Relaxed structures: R-3m AgScO2(0001) on P63mc GaN(0001)A

4 cells of AgScO2(0001) on 4 of GaN(0001)A, with [2-1-10] along [11-20]; the film is strained by −0.5% and −0.5% in the plane and +0.4% along its normal. The learned potential PET-MAD placed the film on the substrate, for up to three pairs of terminations. DFT then relaxed up to 6 Å on each side of the interface, with the rest of the substrate held and the rest of the film rigid, and the same atoms of each slab alone.

The interface (12 Ag, 36 Ga, 36 N, 24 O and 12 Sc atoms), relaxed in r2SCAN+rVV10:
120
Lattice="6.3647 0 0 -3.1824 5.512 0 0 0 56" pbc="T T F"
N 1.593 0.886 7.23
N -0.026 3.689 7.232
N 3.21 3.69 7.23
Ga 0.217 1.96 7.837
Ga 2.969 1.961 7.836
Ga 1.592 4.343 7.837
Ga -1.589 4.594 7.775
N -0.011 1.831 9.77
N 3.195 1.831 9.77
N -1.59 4.594 9.794
N 1.592 4.606 9.769
Ga 1.593 0.893 10.405
Ga 4.774 0.918 10.403
Ga -0.022 3.688 10.404
Ga 3.207 3.688 10.404
N 1.591 0.919 12.353
N 4.774 0.919 12.353
N 0 3.675 12.353
N 3.182 3.675 12.353
Ga 0 1.837 12.992
Ga 3.182 1.837 12.992
Ga -1.591 4.593 12.992
Ga 1.591 4.593 12.992
N 0 1.837 14.944
N 3.182 1.837 14.944
N -1.591 4.593 14.944
N 1.591 4.593 14.944
Ga 1.591 0.919 15.584
Ga 4.774 0.919 15.584
Ga 0 3.675 15.584
Ga 3.182 3.675 15.584
N 1.591 0.919 17.536
N 4.774 0.919 17.536
N 0 3.675 17.536
N 3.182 3.675 17.536
Ga 0 1.837 18.175
Ga 3.182 1.837 18.175
Ga -1.591 4.593 18.175
Ga 1.591 4.593 18.175
N 0 1.837 20.127
N 3.182 1.837 20.127
N -1.591 4.593 20.127
N 1.591 4.593 20.127
Ga 1.591 0.919 20.766
Ga 4.774 0.919 20.766
Ga 0 3.675 20.766
Ga 3.182 3.675 20.766
N 1.591 0.919 22.719
N 4.774 0.919 22.719
N 0 3.675 22.719
N 3.182 3.675 22.719
Ga 0 1.837 23.358
Ga 3.182 1.837 23.358
Ga -1.591 4.593 23.358
Ga 1.591 4.593 23.358
N -0.032 1.849 25.318
N 3.198 1.848 25.278
N -1.599 4.562 25.318
N 1.556 4.575 25.343
Ga 1.593 0.921 25.816
Ga 4.753 0.903 25.956
Ga 3.157 3.668 25.957
Ga -0.023 3.663 26.055
N 1.631 0.943 27.679
N 4.721 0.891 27.929
N 3.128 3.649 27.929
N -0.061 3.641 28.141
Ga 3.121 1.806 28.421
Ga 0.031 1.683 28.551
Ga -1.711 4.7 28.551
Ga 1.59 4.597 28.73
N 0.485 0.28 29.827
Ag 1.868 1.113 31.065
Ag 2.351 5.041 31.157
O 1.151 4.389 32.71
O -0.436 1.551 32.796
O 2.755 1.646 32.81
O -2.107 4.439 32.796
Sc -0.485 3.447 33.643
Sc 4.32 0.72 33.835
Sc 2.737 3.459 33.845
Sc 1.103 0.691 33.947
O 4.33 2.552 34.846
O 1.104 2.58 34.852
O -0.441 5.259 34.85
O 2.688 5.281 34.889
Ag 1.126 2.541 36.918
Ag 4.308 2.541 36.918
Ag -0.466 5.297 36.918
Ag 2.717 5.297 36.918
O 1.126 2.541 38.989
O 4.308 2.541 38.989
O -0.466 5.297 38.989
O 2.717 5.297 38.989
Sc -0.465 1.622 40.025
Sc 2.718 1.622 40.025
Sc -2.056 4.378 40.025
Sc 1.126 4.378 40.025
O 1.127 0.703 41.063
O 4.309 0.703 41.063
O -0.465 3.459 41.063
O 2.718 3.459 41.063
Ag 1.126 0.703 43.133
Ag 4.308 0.703 43.133
Ag -0.466 3.459 43.133
Ag 2.717 3.459 43.133
O 1.106 0.722 45.199
O 4.341 0.69 45.188
O -0.433 3.446 45.188
O 2.698 3.478 45.199
Sc 4.294 2.554 46.16
Sc -0.479 5.31 46.16
Sc 1.15 2.537 46.285
Sc 2.741 5.293 46.285
O 2.735 1.618 47.221
O -2.039 4.374 47.221
O -0.475 1.633 47.306
O 1.116 4.389 47.306
Ag 4.219 0.76 48.709
Ag -0.555 3.516 48.709

The strained slab of R-3m AgScO2(0001) alone (12 Ag, 24 O and 12 Sc atoms), relaxed in r2SCAN+rVV10:
48
Lattice="6.3647 0 0 -3.1824 5.512 0 0 0 30.72" pbc="T T F"
Ag -0.517 5.401 6.647
Ag 2.668 5.402 6.647
O -2.107 4.378 8.055
O 1.075 4.379 8.055
O -0.515 1.57 8.154
O 2.667 1.57 8.153
Sc -0.516 3.411 9.08
Sc 2.667 3.41 9.079
Sc 1.075 0.699 9.241
Sc 4.258 0.699 9.239
O 1.076 2.552 10.176
O 4.258 2.552 10.176
O -0.516 5.231 10.192
O 2.666 5.231 10.192
Ag 1.074 2.517 12.254
Ag 4.256 2.517 12.254
Ag -0.518 5.273 12.254
Ag 2.665 5.273 12.254
O 1.074 2.517 14.324
O 4.256 2.517 14.324
O -0.517 5.273 14.324
O 2.665 5.273 14.324
Sc -0.517 1.598 15.36
Sc 2.666 1.598 15.36
Sc -2.108 4.354 15.36
Sc 1.074 4.354 15.36
O 1.075 0.679 16.398
O 4.257 0.679 16.398
O -0.516 3.435 16.398
O 2.666 3.435 16.398
Ag 1.074 0.679 18.468
Ag 4.256 0.679 18.468
Ag -0.517 3.435 18.468
Ag 2.665 3.435 18.468
O 1.054 0.698 20.534
O 4.289 0.666 20.523
O -0.485 3.422 20.523
O 2.646 3.454 20.534
Sc 4.242 2.53 21.495
Sc -0.531 5.287 21.495
Sc 1.098 2.513 21.62
Sc 2.689 5.269 21.62
O -0.527 1.609 22.641
O 2.683 1.594 22.556
O -2.091 4.35 22.556
O 1.065 4.365 22.641
Ag 4.167 0.736 24.044
Ag -0.607 3.492 24.044

The interface (12 Ag, 36 Ga, 36 N, 24 O and 12 Sc atoms), relaxed in r2SCAN+rVV10:
120
Lattice="6.3647 0 0 -3.1824 5.512 0 0 0 56" pbc="T T F"
Ga 3.207 3.675 7.081
N 3.183 3.672 9.013
N 1.587 0.918 9.16
N 4.774 0.918 9.159
N -0.002 3.671 9.161
Ga -0.001 1.836 9.554
Ga 3.182 1.805 9.605
Ga -1.565 4.608 9.606
Ga 1.565 4.607 9.603
N 0.001 1.837 11.618
N 3.183 1.847 11.614
N -1.599 4.588 11.614
N 1.6 4.588 11.613
Ga 1.589 0.92 12.186
Ga 4.778 0.92 12.186
Ga 0.001 3.671 12.186
Ga 3.183 3.675 12.21
N 1.591 0.919 14.17
N 4.774 0.919 14.17
N 0 3.675 14.17
N 3.182 3.675 14.17
Ga 0 1.837 14.809
Ga 3.182 1.837 14.809
Ga -1.591 4.593 14.809
Ga 1.591 4.593 14.809
N 0 1.837 16.761
N 3.182 1.837 16.761
N -1.591 4.593 16.761
N 1.591 4.593 16.761
Ga 1.591 0.919 17.4
Ga 4.774 0.919 17.4
Ga 0 3.675 17.4
Ga 3.182 3.675 17.4
N 1.591 0.919 19.352
N 4.774 0.919 19.352
N 0 3.675 19.352
N 3.182 3.675 19.352
Ga 0 1.837 19.991
Ga 3.182 1.837 19.991
Ga -1.591 4.593 19.991
Ga 1.591 4.593 19.991
N 0 1.837 21.944
N 3.182 1.837 21.944
N -1.591 4.593 21.944
N 1.591 4.593 21.944
Ga 1.591 0.919 22.583
Ga 4.774 0.919 22.583
Ga 0 3.675 22.583
Ga 3.182 3.675 22.583
N 1.591 0.919 24.535
N 4.774 0.919 24.535
N 0 3.675 24.535
N 3.182 3.675 24.535
Ga 0 1.837 25.174
Ga 3.182 1.837 25.174
Ga -1.591 4.593 25.174
Ga 1.591 4.593 25.174
N -0.005 1.821 27.149
N 3.188 1.841 27.109
N -1.609 4.597 27.149
N 1.608 4.603 27.121
Ga 1.627 0.938 27.718
Ga 0.024 3.69 27.696
Ga 4.728 0.903 27.816
Ga 3.146 3.644 27.82
N 0.032 3.697 29.609
N 4.719 1.05 29.739
N 3.265 3.566 29.745
N 1.661 0.959 29.76
Ga 0.008 1.834 29.968
Ga -1.591 4.602 29.98
Ga 3.219 1.859 30.635
Ag 1.978 4.827 30.975
Ag -0.231 3.521 31.764
O 3.152 1.814 32.651
O -0.045 1.777 33.059
O -1.66 4.574 33.051
O 1.554 4.563 33.108
Sc 1.55 2.715 34.031
Sc -0.051 5.492 34.018
Sc 3.143 5.482 34.047
Sc 4.721 2.72 34.075
O 1.59 0.909 35.063
O 4.683 0.906 35.068
O -0.048 3.643 35.055
O 3.134 3.594 35.07
Ag 1.545 0.886 37.138
Ag 4.728 0.886 37.138
Ag -0.046 3.642 37.138
Ag 3.136 3.642 37.138
O 1.545 0.886 39.208
O 4.728 0.886 39.208
O -0.046 3.642 39.208
O 3.137 3.642 39.208
Sc -0.046 1.804 40.244
Sc 3.136 1.804 40.244
Sc -1.637 4.56 40.244
Sc 1.545 4.56 40.244
O 1.545 2.722 41.282
O 4.728 2.722 41.282
O -0.046 5.478 41.282
O 3.136 5.478 41.282
Ag 1.545 2.723 43.352
Ag 4.728 2.723 43.352
Ag -0.046 5.479 43.352
Ag 3.136 5.479 43.352
O 1.55 2.688 45.407
O 4.733 2.688 45.407
O -0.039 5.505 45.418
O 3.143 5.505 45.418
Sc -0.041 3.661 46.379
Sc 3.142 3.661 46.379
Sc 1.554 0.863 46.504
Sc 4.736 0.863 46.504
O -1.631 4.543 47.44
O 1.551 4.543 47.44
O -0.041 1.818 47.525
O 3.142 1.818 47.525
Ag -1.633 2.829 48.928
Ag 1.55 2.829 48.928
